Relaxed point defects in Ga2InO3N (Ima2)

Each is one defect in a periodic cell, named by the atoms that it adds and removes. Nearby atoms may have rearranged, and its site needn't be the most stable one. Unless it was free, the lattice is the bulk crystal's, which may come from another functional.

One interstitial O atom (Ga24In12N12O37, charge -2), loosely relaxed in r2SCAN:
85
Lattice="0 8.5357 -6.1156 0 -8.5357 -6.1156 -9.1512 -4.2679 -3.0578" pbc="T T T"
N -7.634 -4.331 -13.644
Ga -6.095 -4.27 -12.441
Ga -7.54 -0.95 -12.289
O -9.114 -2.251 -12.215
O -3.003 -2.311 -12.151
Ga -1.582 -0.998 -12.231
O -6.148 -2.333 -12.147
O -4.583 -4.331 -10.75
O -7.673 -4.225 -10.753
In -7.647 -6.326 -10.664
In -4.582 -2.217 -10.657
N -4.583 -0.071 -10.577
N -7.617 0.037 -10.593
N -1.538 0.042 -10.59
N -7.636 -8.472 -10.528
Ga -9.143 0 -9.373
Ga -6.102 0.003 -9.374
Ga -3.056 0.006 -9.373
Ga -0.003 0.023 -9.37
Ga -6.122 -8.546 -9.34
O -9.122 -10.592 -9.158
O -3.084 -6.449 -9.154
O -6.082 -6.461 -9.144
Ga -4.583 -5.278 -9.065
Ga -7.637 -3.246 -9.071
Ga -1.529 -3.24 -9.073
O -6.144 -2.053 -9.125
O -3.024 -2.05 -9.128
O -9.128 -2.048 -9.142
O -0.037 -2.044 -9.142
O -6.072 2.031 -9.134
O -3.099 2.027 -9.135
Ga -4.582 3.237 -9.1
O -7.623 -0.042 -7.699
O -1.565 -0.035 -7.709
O -4.596 0.053 -7.671
In -4.6 -10.485 -7.571
O -8.406 -8.495 -7.581
In -7.621 -6.521 -7.598
In -1.568 -6.496 -7.603
In -4.587 -2.07 -7.604
In -7.649 2.072 -7.63
In -1.51 2.079 -7.642
N -7.631 -4.333 -7.493
N -1.547 -4.321 -7.487
N -4.585 -4.205 -7.483
N -1.517 4.211 -7.528
N -4.577 4.356 -7.538
O -5.952 -8.61 -7.361
O -3.489 -8.602 -7.437
Ga -9.136 -4.265 -6.259
Ga -0.038 -4.258 -6.279
Ga -3.055 4.279 -6.329
Ga -4.615 -7.615 -6.163
Ga -6.107 -4.287 -6.241
Ga -3.079 -4.293 -6.231
O -6.073 -6.277 -6.07
O -3.11 -6.293 -6.076
O -9.112 -2.188 -6.094
O -6.13 -2.187 -6.072
O -3.048 -2.174 -6.081
O -0.067 -2.178 -6.109
O -6.082 2.226 -6.078
O -3.082 2.23 -6.088
O -0.04 6.286 -6.09
Ga -7.63 -1.023 -6.012
Ga -1.545 -1.01 -6.021
Ga -4.579 1.048 -6.003
O -4.632 -4.309 -4.653
O -7.463 -4.233 -4.656
In -7.643 -6.347 -4.564
In -1.521 -6.335 -4.567
O -1.851 -4.241 -4.629
In -1.523 2.203 -4.552
O -1.5 4.31 -4.636
In -4.576 -2.202 -4.54
N -4.584 -0.035 -4.389
N -1.533 0.064 -4.422
Ga -3.037 -0.016 -3.215
Ga -7.638 -3.254 -3.003
Ga -1.525 -3.253 -3.013
O -6.145 -2.065 -3.039
O -3.022 -2.058 -3.034
O -0.053 -2.033 -3.022
O -1.005 0.004 -1.529

One interstitial N atom (Ga24In12N13O36, charge +1, atomic moments summing to 1.5 μB), loosely relaxed in r2SCAN:
85
Lattice="0 8.5357 -6.1156 0 -8.5357 -6.1156 -9.1512 -4.2679 -3.0578" pbc="T T T"
N -7.621 -4.273 -13.63
Ga -6.099 -4.256 -12.424
Ga -9.115 -4.218 -12.4
O -9.12 -2.205 -12.191
O -6.098 -2.215 -12.127
O -3.059 -2.224 -12.128
Ga -7.615 -1.017 -12.1
Ga -1.549 -1.017 -12.099
N -4.552 0.026 -11.462
O -4.573 -4.385 -10.786
O -7.658 -4.212 -10.774
In -7.63 -6.342 -10.681
In -7.596 2.168 -10.67
In -1.566 2.167 -10.67
In -4.578 -2.33 -10.576
N -7.631 -8.479 -10.537
N -7.602 0.039 -10.491
N -1.56 0.038 -10.49
N -4.578 -0.104 -10.22
Ga -6.066 -8.516 -9.413
Ga -9.137 -8.543 -9.289
O -9.125 -10.577 -9.114
O -6.076 -6.474 -9.133
O -3.077 -6.474 -9.133
Ga -4.576 -5.295 -9.106
Ga -7.677 -3.236 -9.078
Ga -1.475 -3.237 -9.077
O -6.141 -2.079 -9.097
O -3.013 -2.08 -9.096
O -9.131 -2.008 -9.142
O -0.023 -2.007 -9.141
Ga -6.231 -0.056 -9.091
Ga -2.927 -0.057 -9.085
O -6.067 2.017 -9.118
O -3.091 2.022 -9.115
Ga -4.58 3.229 -9.077
O -4.581 -8.444 -7.984
O -7.648 -8.557 -7.653
O -4.574 0.017 -7.678
In -4.58 -10.565 -7.57
In -7.69 -6.427 -7.642
In -1.464 -6.427 -7.642
In -4.578 -2.107 -7.566
O -7.59 -0.024 -7.645
O -1.559 -0.024 -7.646
In -7.646 2.133 -7.627
In -1.508 2.134 -7.627
N -7.668 -4.292 -7.505
N -1.483 -4.292 -7.505
N -4.576 -4.249 -7.493
N -4.583 4.345 -7.516
N -1.539 4.263 -7.513
Ga -4.576 -7.139 -6.609
Ga -6.147 -4.229 -6.288
Ga -3.003 -4.225 -6.292
Ga -3.067 4.275 -6.314
Ga -0.047 4.322 -6.28
O -6.117 -6.233 -6.147
O -3.037 -6.225 -6.149
O -9.103 -2.218 -6.093
O -6.137 -2.232 -6.062
O -3.017 -2.231 -6.062
O -0.05 -2.217 -6.095
O -6.082 2.246 -6.098
O -3.071 2.247 -6.097
O -0.038 6.334 -6.074
Ga -7.619 -1.04 -5.981
Ga -1.533 -1.039 -5.98
Ga -4.576 1.071 -6.046
O -7.622 -4.231 -4.653
O -1.537 -4.231 -4.652
O -1.485 4.322 -4.655
O -4.583 -4.326 -4.64
In -1.523 2.194 -4.565
In -4.577 -2.215 -4.53
N -4.576 -0.058 -4.544
N -1.522 0.056 -4.42
Ga -3.086 0.017 -3.294
Ga -0.014 -0.005 -3.174
Ga -7.616 -3.206 -2.976
Ga -1.541 -3.207 -2.976
O -6.125 -2.015 -3.009
O -3.032 -2.017 -3.007
O -0.032 -2.041 -3
O -1.516 -0.021 -1.536

One interstitial N atom (Ga24In12N13O36, charge +3), loosely relaxed in r2SCAN:
85
Lattice="0 8.5357 -6.1156 0 -8.5357 -6.1156 -9.1512 -4.2679 -3.0578" pbc="T T T"
N -7.588 -4.283 -13.635
Ga -9.07 -4.251 -12.366
O -9.111 -6.271 -12.303
Ga -6.087 -4.281 -12.348
Ga -1.528 -0.958 -12.344
O -9.141 -2.245 -12.227
O -6.161 -2.226 -12.218
O -2.975 -2.203 -12.161
Ga -7.64 -1.061 -12.06
O -7.668 -4.246 -10.779
In -7.671 -6.388 -10.672
O -4.616 -4.289 -10.736
In -4.672 -2.156 -10.706
In -1.53 2.044 -10.665
N -1.529 -0.158 -10.568
N -4.62 -0.017 -10.575
N -7.7 -8.517 -10.471
N -7.633 0.058 -10.528
Ga -1.528 -2.398 -10.203
Ga -6.046 -8.474 -9.347
Ga -6.122 -0.014 -9.29
Ga -3.138 0.016 -9.304
O -9.137 -2.014 -9.154
O -3.093 -2.003 -9.239
O -6.046 2.042 -9.161
O -3.068 2.024 -9.169
O -6.068 -6.476 -9.138
O -3.033 -6.433 -9.115
Ga -4.567 -5.273 -9.068
Ga -7.645 -3.2 -9.108
O -6.131 -2.049 -9.111
Ga -8.928 -8.638 -8.955
Ga -4.569 3.208 -9.003
N -1.571 -4.24 -7.911
N -1.513 -3.128 -7.787
O -4.58 -8.486 -7.731
O -1.529 -0.071 -7.739
O -7.59 -0.021 -7.68
O -4.54 0.023 -7.72
In -7.532 2.113 -7.651
In -4.586 -10.618 -7.633
O -7.631 -8.561 -7.587
In -1.53 -6.542 -7.607
In -7.583 -6.382 -7.623
In -4.54 -2.121 -7.615
In -1.528 2.056 -7.617
N -1.529 4.212 -7.617
N -7.635 -4.258 -7.529
N -4.577 4.327 -7.47
N -4.513 -4.25 -7.414
Ga -6.165 -4.206 -6.286
Ga -3.019 4.271 -6.341
Ga -0.039 4.27 -6.34
O -6.067 -6.264 -6.083
O -3.034 -6.333 -6.096
O -0.026 -6.331 -6.097
O -6.143 -2.207 -6.08
Ga -4.564 1.069 -6.051
O -6.078 2.221 -6.052
O -3.072 2.255 -6.097
Ga -4.634 -7.515 -6.038
O -3.024 -2.293 -6.032
O -0.034 -2.292 -6.028
Ga -1.529 -1.053 -6.037
Ga -7.642 -1.002 -6.01
O -0.082 6.332 -6.046
Ga -3.283 -4.372 -5.899
O -1.531 -4.317 -4.833
O -1.527 4.382 -4.845
O -7.627 -4.218 -4.673
In -7.623 -6.352 -4.575
In -4.623 -2.113 -4.566
In -1.529 2.23 -4.576
O -4.579 -4.292 -4.53
N -4.576 0.01 -4.473
N -1.53 0.076 -4.496
Ga -3.046 0.012 -3.29
Ga -0.016 0.008 -3.29
O -3.033 -2.03 -3.055
O -0.025 -2.031 -3.055
Ga -7.574 -3.245 -2.982
Ga -1.529 -3.19 -3.003
O -6.142 -1.995 -3.027
O -0.029 2.111 -2.997
O -1.527 -0.066 -1.73

One interstitial N atom (Ga24In12N13O36, charge -1), loosely relaxed in r2SCAN:
85
Lattice="0 8.5357 -6.1156 0 -8.5357 -6.1156 -9.1512 -4.2679 -3.0578" pbc="T T T"
N -7.513 -4.588 -13.383
Ga -6.008 -4.368 -12.244
O -9.117 -2.244 -12.238
O -6.157 -2.211 -12.194
O -3.02 -2.217 -12.223
Ga -7.651 -1.027 -12.174
Ga -1.526 -1.04 -12.11
O -7.652 -4.246 -10.771
O -4.672 -4.314 -10.696
In -4.552 -2.187 -10.714
N -7.649 0.131 -10.65
N -7.636 -8.499 -10.574
In -7.65 -6.351 -10.635
N -4.55 -0.062 -10.608
N -1.524 0.047 -10.538
In -7.622 2.417 -10.447
Ga -6.136 -0.05 -9.512
Ga -6.052 -8.474 -9.398
Ga -9.127 0.001 -9.426
Ga -0.003 -0.048 -9.328
Ga -3.092 0.055 -9.311
O -3.1 -6.492 -9.152
Ga -7.64 -3.214 -9.158
O -9.137 -2.031 -9.197
O -6.134 -2.021 -9.184
O -3.042 -2.04 -9.164
O -6.085 -6.51 -9.099
Ga -4.597 -5.319 -9.051
Ga -1.584 -3.252 -9.076
O -0.085 -2.112 -9.08
O -3.135 2.08 -9.149
O -6.023 1.785 -9.023
Ga -4.851 3.316 -9.009
N -7.208 4.033 -8.682
O -7.677 -8.584 -7.727
O -4.595 -8.483 -7.695
N -7.612 -4.333 -7.655
O -7.695 -0.169 -7.743
O -4.399 0.007 -7.667
O -1.478 -0.042 -7.695
In -1.554 2.091 -7.675
In -4.644 -10.625 -7.622
In -1.573 -6.439 -7.639
In -4.572 -2.08 -7.645
In -7.632 -6.493 -7.535
N -1.563 -4.31 -7.493
N -4.579 -4.216 -7.49
In -7.603 1.867 -7.486
N -1.505 4.228 -7.544
N -4.553 4.323 -7.411
Ga -9.098 -4.242 -6.397
Ga -6.147 -4.232 -6.359
Ga -0.025 -4.241 -6.284
Ga -2.979 4.307 -6.304
Ga -3.07 -4.268 -6.244
O -3.108 -6.297 -6.079
O -0.019 -6.252 -6.124
O -6.114 -2.169 -6.115
O -3 -2.234 -6.093
O -3.045 2.248 -6.099
Ga -4.609 -7.473 -6.024
O -6.102 -6.269 -6.007
O -0.034 -2.237 -6.044
Ga -7.645 -1.04 -6.047
Ga -1.515 -1.033 -6.033
Ga -4.475 1 -6.021
O -5.993 2.097 -5.977
O -0.075 6.238 -5.988
O -7.66 -4.068 -5.04
In -1.564 -6.349 -4.551
O -4.63 -4.277 -4.617
O -1.538 -4.216 -4.648
In -4.529 -2.158 -4.585
In -1.533 2.19 -4.59
O -1.646 4.305 -4.648
N -4.499 -0.035 -4.436
N -1.523 0.048 -4.447
Ga -7.621 -2.969 -3.406
Ga -3.013 -0.021 -3.169
O -6.095 -1.888 -3.093
O -0.013 2.082 -3.057
Ga -1.501 -3.195 -2.968
O -3.021 -2.046 -2.999
O -0.013 -1.99 -2.962
O -1.573 -0.027 -1.55

One interstitial N atom (Ga24In12N13O36, charge -3), loosely relaxed in r2SCAN:
85
Lattice="0 8.5357 -6.1156 0 -8.5357 -6.1156 -9.1512 -4.2679 -3.0578" pbc="T T T"
N -7.61 -4.354 -13.637
Ga -9.111 -4.272 -12.419
Ga -6.11 -4.275 -12.362
O -9.099 -2.177 -12.234
O -6.119 -2.18 -12.196
O -3.038 -2.164 -12.212
Ga -1.532 -1.012 -12.153
Ga -7.618 -1.02 -12.124
O -4.66 -4.308 -10.788
O -7.481 -4.225 -10.789
In -7.664 -6.336 -10.676
In -4.549 -2.208 -10.656
N -7.634 -8.495 -10.591
N -1.523 0.068 -10.563
N -4.56 -0.037 -10.494
N -7.621 0.068 -10.517
Ga -6.121 -8.54 -9.384
Ga -2.994 -0.056 -9.314
Ga -6.098 -0.01 -9.323
O -9.127 -10.588 -9.152
Ga -1.461 -3.282 -9.195
O -6.149 -2.121 -9.212
O -2.997 -2.071 -9.151
O -9.117 -2.049 -9.164
O -0.035 -2.009 -9.157
O -6.068 2.139 -9.196
O -3.075 2.078 -9.154
O -6.079 -6.509 -9.137
O -3.105 -6.516 -9.143
Ga -4.59 -5.303 -9.131
Ga -7.643 -3.268 -9.14
Ga -4.569 3.27 -9.083
O -7.603 -8.576 -7.691
O -4.589 -8.48 -7.661
In -1.491 -6.463 -7.66
O -0.98 0.029 -7.702
In -4.58 -10.597 -7.609
In -7.669 -6.469 -7.649
N -1.517 -4.332 -7.563
N -4.597 -4.182 -7.577
In -4.663 -1.93 -7.575
In -7.54 1.939 -7.586
In -1.549 2.051 -7.618
N -7.642 -4.343 -7.548
O -8.617 0.065 -7.492
N -1.542 4.22 -7.494
N -4.585 4.341 -7.501
N -6.006 -0.05 -7.368
O -3.391 -0.122 -7.372
Ga -3.074 -4.258 -6.396
Ga -6.099 -4.288 -6.348
Ga -0.016 -4.25 -6.327
Ga -3.099 4.216 -6.254
Ga -0.032 4.287 -6.283
Ga -1.679 -0.954 -6.196
Ga -7.494 -0.908 -6.22
Ga -4.659 0.885 -6.194
O -6.085 -6.316 -6.093
O -3.078 -6.3 -6.108
O -9.116 -2.27 -6.123
O -0.077 -2.231 -6.108
O -3.124 2.226 -6.109
O -0.052 6.357 -6.106
Ga -4.575 -7.49 -5.997
O -6.159 -2.389 -5.997
O -3.026 -2.348 -6.047
O -6.073 2.309 -6.021
O -4.552 -4.344 -4.655
In -1.527 -6.33 -4.566
O -7.692 -4.229 -4.649
O -1.46 -4.228 -4.641
In -4.583 -2.231 -4.55
In -1.529 2.203 -4.585
O -1.967 4.27 -4.64
In -7.644 -6.32 -4.548
N -4.594 -0.082 -4.457
N -1.554 0.041 -4.51
Ga -3.061 0.009 -3.28
Ga -0.014 0.022 -3.286
Ga -7.636 -3.257 -2.97
Ga -1.523 -3.241 -2.971
O -6.144 -2.058 -3.011
O -3.018 -2.055 -3.023
O -0.037 -2.044 -3.031
O -1.563 -0.041 -1.613

One interstitial N atom (Ga24In12N13O36, charge +2, atomic moments summing to 0.7 μB), loosely relaxed in r2SCAN:
85
Lattice="0 8.5357 -6.1156 0 -8.5357 -6.1156 -9.1512 -4.2679 -3.0578" pbc="T T T"
N -7.608 -4.265 -13.626
Ga -6.092 -4.279 -12.416
Ga -9.094 -4.209 -12.397
O -9.115 -2.205 -12.185
O -6.062 -2.158 -12.117
O -3.085 -2.205 -12.123
Ga -7.617 -1.007 -12.106
Ga -1.567 -1.007 -12.089
N -4.231 0.245 -11.448
O -4.588 -4.409 -10.801
O -7.626 -4.211 -10.778
In -7.63 -6.351 -10.672
In -7.621 2.167 -10.661
In -1.571 2.156 -10.662
In -4.567 -2.366 -10.587
N -7.636 -8.485 -10.532
N -7.6 0.039 -10.487
N -1.562 0.028 -10.455
N -4.611 0 -10.363
Ga -6.078 -8.537 -9.405
Ga -9.141 -8.546 -9.283
O -9.133 -10.585 -9.106
O -6.067 -6.492 -9.105
O -3.099 -6.495 -9.101
Ga -4.582 -5.299 -9.132
Ga -7.668 -3.228 -9.083
Ga -1.474 -3.241 -9.079
O -3.043 -2.073 -9.11
O -9.125 -2.005 -9.133
O -6.102 -2.032 -9.133
O -0.031 -2.003 -9.129
Ga -6.267 -0.031 -9.056
O -6.075 2.003 -9.109
O -3.11 1.973 -9.11
Ga -4.585 3.215 -9.077
Ga -2.869 -0.09 -9.001
O -4.61 -8.474 -7.955
O -4.577 0.002 -7.75
O -7.658 -8.56 -7.658
In -4.586 -10.607 -7.599
In -7.705 -6.426 -7.638
In -1.456 -6.428 -7.637
In -4.594 -2.141 -7.566
O -7.615 -0.022 -7.64
O -1.541 -0.026 -7.609
In -7.667 2.143 -7.618
In -1.5 2.139 -7.624
N -7.657 -4.285 -7.512
N -4.583 -4.295 -7.488
N -1.485 -4.29 -7.509
N -4.579 4.322 -7.509
N -1.538 4.263 -7.515
Ga -4.592 -7.004 -6.784
Ga -6.157 -4.242 -6.264
Ga -2.993 -4.223 -6.285
Ga -3.056 4.262 -6.311
Ga -0.052 4.316 -6.273
O -6.135 -6.255 -6.132
O -3.037 -6.212 -6.15
O -9.108 -2.219 -6.093
O -6.141 -2.232 -6.075
O -3.025 -2.231 -6.078
O -0.053 -2.223 -6.09
O -6.089 2.224 -6.1
O -3.07 2.229 -6.1
O -0.056 6.333 -6.063
Ga -7.628 -1.041 -5.974
Ga -1.531 -1.048 -5.954
Ga -4.578 1.06 -6.047
O -7.628 -4.233 -4.658
O -1.549 -4.238 -4.652
O -1.525 4.316 -4.658
O -4.597 -4.333 -4.638
In -1.535 2.182 -4.558
In -4.58 -2.218 -4.543
N -4.574 -0.063 -4.538
N -1.522 0.052 -4.405
Ga -3.079 -0.002 -3.273
Ga -0.006 0.004 -3.177
Ga -7.621 -3.208 -2.979
Ga -1.54 -3.209 -2.979
O -6.129 -2.028 -3.019
O -3.036 -2.027 -3.013
O -0.038 -2.036 -2.998
O -1.543 -0.023 -1.526

One interstitial N atom (Ga24In12N13O36, charge -2, atomic moments summing to 0.8 μB), loosely relaxed in r2SCAN:
85
Lattice="0 8.5357 -6.1156 0 -8.5357 -6.1156 -9.1512 -4.2679 -3.0578" pbc="T T T"
N -7.632 -4.33 -13.627
Ga -9.138 -4.276 -12.39
Ga -6.117 -4.257 -12.377
O -9.118 -2.196 -12.215
O -6.131 -2.196 -12.205
O -3.035 -2.184 -12.213
Ga -7.632 -1.031 -12.128
Ga -1.532 -1.019 -12.15
O -4.612 -4.306 -10.781
O -7.552 -4.234 -10.793
In -7.65 -6.357 -10.689
In -4.564 -2.197 -10.678
N -7.624 -8.506 -10.58
N -1.527 0.057 -10.561
N -4.569 -0.037 -10.527
N -7.634 0.058 -10.534
Ga -6.109 -8.542 -9.365
Ga -6.103 0 -9.365
Ga -3.017 -0.034 -9.328
O -9.128 -10.588 -9.153
O -9.135 -2.071 -9.171
O -6.152 -2.126 -9.22
O -3.023 -2.065 -9.155
O -0.041 -2.038 -9.159
O -6.077 2.143 -9.205
O -3.076 2.089 -9.168
O -6.076 -6.5 -9.144
O -3.093 -6.503 -9.147
Ga -4.584 -5.301 -9.116
Ga -7.647 -3.269 -9.128
Ga -1.521 -3.245 -9.134
Ga -4.569 3.274 -9.09
O -7.608 -8.582 -7.699
O -4.585 -8.488 -7.686
In -1.505 -6.455 -7.652
O -1.173 -0.026 -7.709
In -4.577 -10.611 -7.621
In -7.645 -6.467 -7.639
N -4.584 -4.193 -7.553
In -4.664 -1.983 -7.603
O -8.356 0.026 -7.571
In -7.564 2.017 -7.614
In -1.565 2.059 -7.619
N -7.639 -4.337 -7.534
N -1.518 -4.322 -7.538
O -3.647 -0.056 -7.484
N -1.543 4.22 -7.497
N -4.58 4.332 -7.497
N -5.99 -0.042 -7.41
Ga -3.063 -4.253 -6.351
Ga -6.095 -4.294 -6.33
Ga -0.005 -4.271 -6.308
Ga -0.037 4.28 -6.275
Ga -3.079 4.237 -6.244
O -6.077 -6.316 -6.093
O -3.078 -6.305 -6.108
O -9.112 -2.252 -6.108
O -3.01 -2.296 -6.072
O -0.042 -2.243 -6.099
Ga -7.524 -0.982 -6.139
Ga -1.571 -1.021 -6.1
Ga -4.662 0.954 -6.14
O -3.112 2.235 -6.086
O -0.052 6.344 -6.104
Ga -4.571 -7.492 -6.015
O -6.152 -2.378 -6.006
O -6.078 2.321 -6.036
O -4.544 -4.324 -4.666
O -7.691 -4.231 -4.652
O -1.473 -4.227 -4.653
O -1.789 4.296 -4.656
In -7.652 -6.332 -4.563
In -1.526 -6.339 -4.569
In -4.568 -2.207 -4.562
In -1.525 2.189 -4.58
N -4.589 -0.062 -4.454
N -1.537 0.036 -4.48
Ga -3.057 0.01 -3.26
Ga -0.002 0.018 -3.25
Ga -7.635 -3.25 -2.973
Ga -1.523 -3.245 -2.971
O -6.137 -2.061 -3.023
O -3.016 -2.053 -3.03
O -0.036 -2.05 -3.039
O -1.555 -0.039 -1.611

One interstitial Ga atom (Ga25In12N12O36, charge +3), loosely relaxed in r2SCAN:
85
Lattice="0 8.5357 -6.1156 0 -8.5357 -6.1156 -9.1512 -4.2679 -3.0578" pbc="T T T"
N -7.563 -4.334 -13.675
Ga -9.027 -4.235 -12.463
Ga -6.104 -4.292 -12.393
Ga -7.678 -1.076 -12.273
Ga -1.474 -1.076 -12.275
O -6.15 -2.198 -12.149
O -3.002 -2.197 -12.148
O -4.577 -4.407 -10.789
O -7.685 -4.277 -10.84
In -7.658 -6.409 -10.716
In -4.578 -2.322 -10.697
N -7.759 0.022 -10.703
N -1.391 0.024 -10.706
N -7.631 -8.534 -10.608
N -4.574 -0.112 -10.336
Ga -6.554 -0.542 -9.462
Ga -2.595 -0.547 -9.469
Ga -9.147 -8.577 -9.353
Ga -6.156 -8.559 -9.313
O -6.104 -6.512 -9.159
O -3.05 -6.512 -9.158
O -6.147 -2.299 -9.171
O -3.007 -2.3 -9.171
O -9.117 -2.091 -9.221
O -0.038 -2.089 -9.222
O -9.139 2.009 -9.192
O -0.014 2.009 -9.193
O -9.13 -10.614 -9.145
Ga -4.577 -5.368 -9.063
Ga -7.739 -3.405 -9.114
Ga -1.413 -3.407 -9.114
O -5.957 2.29 -9.147
O -3.194 2.295 -9.147
Ga -4.58 3.708 -9.137
Ga -4.573 1.102 -8.89
O -7.635 -8.604 -7.789
O -7.563 -0.097 -7.833
O -1.598 -0.096 -7.834
In -7.602 2.056 -7.66
In -1.55 2.056 -7.66
In -4.577 -10.555 -7.592
O -4.577 -8.479 -7.597
In -7.636 -6.476 -7.634
In -1.518 -6.476 -7.633
In -4.576 -2.126 -7.625
N -1.587 4.202 -7.558
N -7.638 -4.359 -7.498
N -1.514 -4.359 -7.497
N -4.577 -4.262 -7.51
O -4.585 0.049 -7.407
N -4.577 4.415 -7.433
Ga -6.105 -4.271 -6.297
Ga -3.048 -4.27 -6.298
Ga -3.048 4.245 -6.279
Ga -0.124 4.299 -6.344
O -6.062 -6.347 -6.063
O -3.092 -6.347 -6.063
O -9.122 -2.249 -6.12
O -6.125 -2.225 -6.135
O -3.029 -2.225 -6.134
O -0.033 -2.248 -6.12
O -6.082 2.221 -6.103
O -3.073 2.221 -6.106
Ga -4.576 -7.502 -5.991
Ga -7.623 -1.091 -6.046
Ga -1.531 -1.09 -6.048
Ga -4.578 1.123 -5.793
O -4.577 -4.193 -4.753
O -7.613 -4.247 -4.677
O -1.538 -4.246 -4.677
O -1.469 4.258 -4.724
In -7.588 -6.37 -4.585
In -1.565 -6.369 -4.586
In -4.577 -2.081 -4.615
In -1.499 2.125 -4.601
N -1.523 0.001 -4.493
N -4.577 -0.007 -4.311
Ga -2.997 -0.024 -3.198
Ga -0.007 -0.041 -3.239
Ga -7.62 -3.235 -3.013
Ga -1.533 -3.235 -3.012
O -6.111 -2.068 -3.034
O -3.042 -2.068 -3.034
O -0.023 -2.078 -3.03
O -1.517 -0.069 -1.675

One interstitial Ga atom (Ga25In12N12O36, charge +1), loosely relaxed in r2SCAN:
85
Lattice="0 8.5357 -6.1156 0 -8.5357 -6.1156 -9.1512 -4.2679 -3.0578" pbc="T T T"
N -7.511 -4.324 -13.706
Ga -8.943 -4.191 -12.488
O -9.141 -6.384 -12.292
Ga -6.087 -4.217 -12.348
Ga -7.678 -1.04 -12.253
O -6.153 -2.169 -12.181
O -2.984 -2.166 -12.208
Ga -1.457 -1.043 -12.178
O -7.584 -4.229 -10.857
O -4.536 -4.271 -10.798
In -7.685 -6.37 -10.703
In -4.49 -2.124 -10.708
N -7.858 0.051 -10.704
N -7.632 -8.508 -10.609
N -4.906 -0.015 -10.592
N -1.391 -0.007 -10.579
Ga -6.55 -0.406 -9.498
Ga -9.138 -8.587 -9.326
Ga -6.14 -8.515 -9.34
O -6.091 -6.452 -9.167
O -3.068 -6.457 -9.171
O -2.921 -2.324 -9.191
O -6.151 -2.193 -9.194
O -9.143 -2.073 -9.224
O -9.125 2.043 -9.164
O -0.006 2.034 -9.207
O -5.895 2.168 -9.166
O -3.188 2.439 -9.213
O -9.143 -10.609 -9.13
Ga -4.571 -5.272 -9.102
Ga -1.384 -3.424 -9.133
Ga -7.717 -3.322 -9.139
Ga -2.398 -0.525 -9.051
Ga -4.651 3.635 -9.137
Ga -4.256 0.877 -9.018
O -7.709 -0.082 -7.859
O -7.613 -8.575 -7.784
O -4.575 -8.455 -7.702
In -4.564 -2.01 -7.658
In -7.502 2.055 -7.666
In -1.566 2.059 -7.682
In -4.59 -10.553 -7.616
In -1.536 -6.454 -7.635
In -7.637 -6.439 -7.631
O -1.189 -0.113 -7.585
N -7.665 -4.308 -7.527
N -1.502 -4.346 -7.487
N -4.573 -4.17 -7.538
N -1.61 4.212 -7.535
N -4.6 4.425 -7.452
O -5.034 0.101 -7.429
Ga -6.111 -4.207 -6.345
Ga -3.054 -4.234 -6.312
Ga -3.085 4.262 -6.28
Ga -0.149 4.326 -6.306
Ga -9.149 -4.281 -6.243
Ga -4.662 -7.472 -6.061
O -3.135 -6.335 -6.098
O -6.098 -6.248 -6.114
O -0.016 -2.285 -6.072
O -9.135 -2.215 -6.111
O -6.146 -2.207 -6.141
O -3.012 -2.167 -6.141
Ga -7.632 -1.045 -6.078
O -3.102 2.192 -6.133
O -6.092 2.308 -6.041
Ga -1.467 -1.087 -5.928
Ga -4.643 1.12 -5.864
O -4.626 -4.171 -4.759
O -7.654 -4.229 -4.683
O -1.536 -4.246 -4.683
O -1.496 4.242 -4.73
In -7.574 -6.359 -4.571
In -1.619 -6.405 -4.591
In -4.584 -2.072 -4.628
In -1.513 2.117 -4.621
N -4.575 0.011 -4.36
N -1.532 0.015 -4.398
Ga -3.046 0.015 -3.164
O -6.126 -2.033 -3.058
Ga -7.621 -3.213 -3.021
Ga -1.546 -3.238 -2.995
O -3.049 -2.052 -3.05
O -0.034 -2.057 -3.026
O -1.531 -0.036 -1.599
